Relaxed surfaces of CdZr2In2S8 (Imm2)

Miller indices refer to the conventional cell with roughly a = 7.5 Å, b = 7.5 Å, c = 10.7 Å. A slab's termination, or an adsorbate's site, needn't be the most stable one. Unless it was free, the lattice is the bulk crystal's, which may come from another functional.

A (001) slab (2 Cd, 4 In, 16 S and 4 Zr atoms), relaxed in r2SCAN+rVV10 with the first 12 atoms held:
26
Lattice="7.4867 0 0 0 7.5263 0 0 0 23.387" pbc="T T F"
In 3.743 1.946 10.227
S 1.897 3.763 10.22
S 5.59 3.763 10.22
In 3.743 5.58 10.227
S 2.034 0 10.457
S 5.453 0 10.457
S 3.743 1.74 12.93
S 3.743 5.787 12.93
S 0 1.773 12.955
S 0 5.753 12.955
Zr 1.782 0 13.148
Zr 5.705 0 13.148
S 0 2.084 7.34
S 0 5.442 7.34
S 3.743 2.043 7.502
S 3.743 5.483 7.502
Zr 1.878 3.763 7.825
Zr 5.608 3.763 7.825
Cd 0 0 8.878
Cd 3.743 3.763 14.586
In 0 1.975 15.521
In 0 5.551 15.521
S 1.756 0 15.637
S 5.731 0 15.637
S 1.712 3.763 16.074
S 5.775 3.763 16.074

A (121) slab (4 Cd, 8 In, 32 S and 8 Zr atoms), relaxed in r2SCAN+rVV10 with the first 18 atoms held:
52
Lattice="7.5932 0 0 -3.5183 12.5451 0 0 0 27.8363" pbc="T T F"
Zr 1.943 8.53 11.616
S 3.929 6.904 12.195
S 0.186 6.897 12.328
S 2.032 0.586 12.437
S 5.505 0.578 12.457
Zr 0.187 11.228 13.145
S 2.082 9.716 13.837
S 3.82 3.166 13.924
S -1.634 9.692 13.913
S 0.152 3.409 14.022
Cd 3.859 5.628 14.366
In 0.172 7.998 14.673
Zr 1.771 1.652 14.828
In 5.792 1.704 14.784
S 3.756 0.026 15.406
S 0.014 0.018 15.54
S -1.659 6.253 15.649
S 1.814 6.245 15.669
S 0.204 4.152 7.474
S 4.214 4.616 7.659
In 4.01 9.424 8.053
In 1.754 2.658 8.739
Zr 5.79 3.029 8.658
S -0.152 1.025 8.843
S 3.856 1.326 9.029
S 2.12 7.459 9.188
S -1.798 7.452 9.257
Cd 0.15 5.81 9.431
Zr 3.898 5.807 9.797
S 3.946 10.039 10.744
S 2.117 4.107 10.767
S 5.76 4.1 10.808
S 0.312 10.29 10.813
Cd 4.019 12.514 11.113
In 3.842 2.281 11.498
In -1.676 8.607 11.566
Zr 0.076 4.403 16.466
S 4.096 8.976 16.873
S 1.91 2.798 17.067
S 5.818 2.803 17.169
S 0.142 8.873 17.299
Cd 0.176 11.39 17.656
In -0.064 1.052 17.819
Zr -1.968 7.129 18.024
In 2.127 7.363 18.022
S 3.871 5.667 18.63
S 0.029 5.722 18.663
Zr 4.026 10.399 18.811
S 2.22 12.077 18.985
S -1.833 12.186 19.05
S 4.983 8.563 20.269
S 2.894 8.71 20.33

A (013) slab (4 Cd, 8 In, 32 S and 8 Zr atoms), relaxed in r2SCAN+rVV10 with the first 19 atoms held:
52
Lattice="7.4867 0 0 3.7433 12.5274 0 0 0 27.992" pbc="T T F"
Zr 5.705 8.607 11.713
Zr 9.268 8.607 11.713
S 3.743 6.945 12.27
S 7.487 6.925 12.307
S 2.034 0.658 12.55
S 5.453 0.658 12.55
In 7.487 11.331 13.186
S 3.743 3.297 14.024
S 7.487 3.339 14.033
S 5.64 9.691 13.968
S 9.333 9.691 13.968
Cd 3.743 5.771 14.5
In 7.487 8.057 14.761
Zr 1.782 1.824 14.975
Zr 5.705 1.824 14.975
S 3.743 0.162 15.532
S 7.487 0.143 15.57
S 5.777 6.403 15.812
S 9.196 6.403 15.812
S 7.487 4.118 7.397
S 3.743 4.299 7.596
In 3.743 9.457 8.094
Zr 1.886 2.924 8.7
Zr 5.601 2.924 8.7
Cd 7.487 6.145 8.833
S 7.487 1.188 8.895
S 3.743 1.227 9.106
S 5.48 7.482 9.255
S 9.493 7.482 9.255
In 3.743 5.735 9.886
S 1.894 4.036 10.819
S 5.593 4.036 10.819
S 3.743 10.1 10.822
S 7.487 10.128 10.764
Cd 7.487 0.08 11.186
In 3.743 2.291 11.591
In 7.487 4.604 16.586
S 3.743 8.947 17.104
S 1.814 2.895 17.234
S 5.673 2.895 17.234
S 7.487 9.027 17.462
Cd 7.487 11.545 17.842
In 7.487 1.161 17.957
Zr 5.508 7.387 18.266
Zr 9.465 7.387 18.266
S 3.743 5.75 18.621
S 7.487 5.922 18.93
In 3.743 10.525 19.007
S 5.477 12.284 19.174
S 9.496 12.284 19.174
S 2.686 8.555 20.492
S 4.801 8.555 20.492
